Relaxed crystal structures

Cs2NaTiF6 (C2/m), relaxed in r2SCAN+U:
{"group": "C2/m", "cell": {"a": 10.915, "b": 6.315, "c": 10.804, "beta": 109.77}, "sites": [["Cs", "4i", 0.1311, 0, 0.3817], ["Cs", "4i", 0.2798, 0, 0.8464], ["Na", "4i", 0.4061, 0, 0.2096], ["Ti", "2a", 0, 0, 0], ["Ti", "2d", 0, 0.5, 0.5], ["F", "4i", 0.1903, 0, 0.111], ["F", "4i", 0.3935, 0, 0.6194], ["F", "8j", 0.037, 0.2274, 0.8918], ["F", "8j", 0.1073, 0.28, 0.6159]]}

Cs2HgTiF6 (Fm-3m), relaxed in r2SCAN+U:
{"group": "Fm-3m", "cell": {"a": 9.62}, "sites": [["Cs", "8c", 0.25, 0.25, 0.25], ["Hg", "4b", 0.5, 0.5, 0.5], ["Ti", "4a", 0, 0, 0], ["F", "24e", 0.1947, 0, 0]]}

Ag2HgTiF6 (P-31m), relaxed in r2SCAN+U:
{"group": "P-31m", "cell": {"a": 4.998, "c": 6.562}, "sites": [["Ag", "2d", "1/3", "2/3", 0.5], ["Hg", "1b", 0, 0, 0.5], ["Ti", "1a", 0, 0, 0], ["F", "6k", 0.3049, 0, 0.1707]]}

LiHg2TiF6 (C2), relaxed in r2SCAN+U:
{"group": "C2", "cell": {"a": 5.326, "b": 8.863, "c": 7.114, "beta": 76.48}, "sites": [["Ti", "2a", 0, 0, 0], ["Li", "2a", 0, 0.3418, 0], ["Hg", "2b", 0, 0.2202, 0.5], ["Hg", "2b", 0, 0.7425, 0.5], ["F", "4c", 0.2199, 0.9816, 0.1705], ["F", "4c", 0.8233, 0.161, 0.1455], ["F", "4c", 0.766, 0.8651, 0.1521]]}

LiHg2TiF6 (C2), relaxed in r2SCAN+U:
{"group": "C2", "cell": {"a": 5.112, "b": 8.916, "c": 7.467, "beta": 109.71}, "sites": [["Li", "2a", 0, 0, 0], ["Hg", "4c", 0.2175, 0.3417, 0.4349], ["Ti", "2a", 0, 0.6659, 0], ["F", "4c", 0.0756, 0.8243, 0.8594], ["F", "4c", 0.1009, 0.5266, 0.8456], ["F", "4c", 0.1285, 0.1488, 0.8411]]}

NaHg2TiF6 (C2), relaxed in r2SCAN+U:
{"group": "C2", "cell": {"a": 5.283, "b": 9.952, "c": 7.287, "beta": 111.06}, "sites": [["Na", "2a", 0, 0, 0], ["Hg", "4c", 0.2207, 0.3543, 0.4436], ["Ti", "2a", 0, 0.6735, 0], ["F", "4c", 0.0824, 0.8128, 0.8561], ["F", "4c", 0.0688, 0.544, 0.8359], ["F", "4c", 0.1349, 0.1641, 0.8347]]}

RbHg2TiF6 (P312), relaxed in r2SCAN+U:
{"group": "P312", "cell": {"a": 6.483, "c": 5.321}, "sites": [["Ti", "1a", 0, 0, 0], ["Rb", "1d", "1/3", "2/3", 0.5], ["Hg", "1e", "2/3", "1/3", 0], ["Hg", "1f", "2/3", "1/3", 0.5], ["F", "6l", 0.229, 0.9832, 0.2036]]}

LiHg2TiF6 (P-1), relaxed in r2SCAN+U:
{"group": "P-1", "cell": {"a": 5.858, "b": 8.458, "c": 8.142, "alpha": 67.74, "beta": 75.28, "gamma": 88.8}, "sites": [["Ti", "2i", -0.1435, 0.3471, -0.0141], ["Li", "2i", 0.4384, 0.4648, -0.3098], ["F", "2i", 0.0865, 0.3921, 0.1096], ["F", "2i", 0.4346, 0.654, 0.4679], ["F", "2i", 0.6211, 0.3698, 0.1729], ["F", "2i", 0.8804, 0.6327, 0.2083], ["F", "2i", 0.8529, 1.1209, 0.0997], ["F", "2i", 0.3385, 0.6376, 0.1604], ["Hg", "2i", -0.0815, 0.2419, 0.5283], ["Hg", "2i", 0.6802, -0.0938, 0.4877]]}

RbLiTiF6 (P-1), no spin, relaxed in r2SCAN+U:
{"group": "P-1", "cell": {"a": 5.762, "b": 8.853, "c": 6.648, "alpha": 70.23, "beta": 70.89, "gamma": 81.16}, "sites": [["Ti", "2i", 0.0936, 0.1718, -0.0364], ["Li", "2i", 0.4929, 0.3577, 0.0704], ["F", "2i", 0.1987, 0.2426, 0.1464], ["F", "2i", 0.0473, 0.9479, 0.1761], ["F", "2i", 0.7666, 0.2167, 0.1164], ["F", "2i", 0.9147, 0.649, 0.2669], ["F", "2i", 0.6002, 0.8882, 0.1793], ["F", "2i", 0.4733, 0.5052, 0.2105], ["Rb", "2i", 0.7557, 0.328, 0.4893]]}

LiHg2TiF6 (P-1), relaxed in r2SCAN+U:
{"group": "P-1", "cell": {"a": 8.207, "b": 5.455, "c": 8.627, "alpha": 107.51, "beta": 74.37, "gamma": 104.63}, "sites": [["Ti", "2i", 0.1672, 0.206, 0.0515], ["Li", "2i", 0.7741, 0.3823, 0.1962], ["F", "2i", 0.0034, 0.3822, 0.2099], ["F", "2i", 0.2943, 0.2268, 1.1946], ["F", "2i", 0.268, 0.4939, 0.9726], ["F", "2i", -0.0102, 0.1192, 0.9051], ["F", "2i", 0.288, -0.012, 0.8735], ["F", "2i", 0.6615, 0.5759, 0.3813], ["Hg", "2i", 0.4227, 0.7229, 0.4113], ["Hg", "2i", 0.1452, 0.9185, 0.4656]]}

NaHg2TiF6 (P-1), relaxed in r2SCAN+U:
{"group": "P-1", "cell": {"a": 5.501, "b": 8.45, "c": 7.947, "alpha": 75.86, "beta": 91.3, "gamma": 99.99}, "sites": [["Ti", "2i", 0.892, 0.3018, 1.019], ["Na", "2i", 0.4855, 0.4715, 0.7271], ["F", "2i", 0.1437, 0.4574, 0.116], ["F", "2i", 0.2779, 0.5639, 0.4828], ["F", "2i", 0.6708, 0.3302, 0.1771], ["F", "2i", 0.8682, 0.6815, 0.1459], ["F", "2i", 0.9605, 0.1156, 0.1583], ["F", "2i", 0.3503, 0.7655, 0.1169], ["Hg", "2i", 0.9887, 0.2707, 0.5203], ["Hg", "2i", 0.6834, 0.9203, 0.4919]]}

KHg2TiF6 (P-1), relaxed in r2SCAN+U:
{"group": "P-1", "cell": {"a": 5.71, "b": 8.376, "c": 8.829, "alpha": 70.7, "beta": 90.54, "gamma": 100.4}, "sites": [["Ti", "2i", 0.8917, 0.2916, 0.051], ["K", "2i", 0.4639, 0.4404, 0.749], ["F", "2i", 0.1806, 0.4628, 0.0675], ["F", "2i", 0.2701, 0.5839, 0.4734], ["F", "2i", 0.7619, 0.3193, 0.231], ["F", "2i", 0.9742, 0.6912, 0.1436], ["F", "2i", 1.0076, 0.1086, 0.1701], ["F", "2i", 0.3978, 0.7966, -0.0019], ["Hg", "2i", 0.0058, 0.2705, 0.5179], ["Hg", "2i", 0.6728, 0.9163, 0.4941]]}
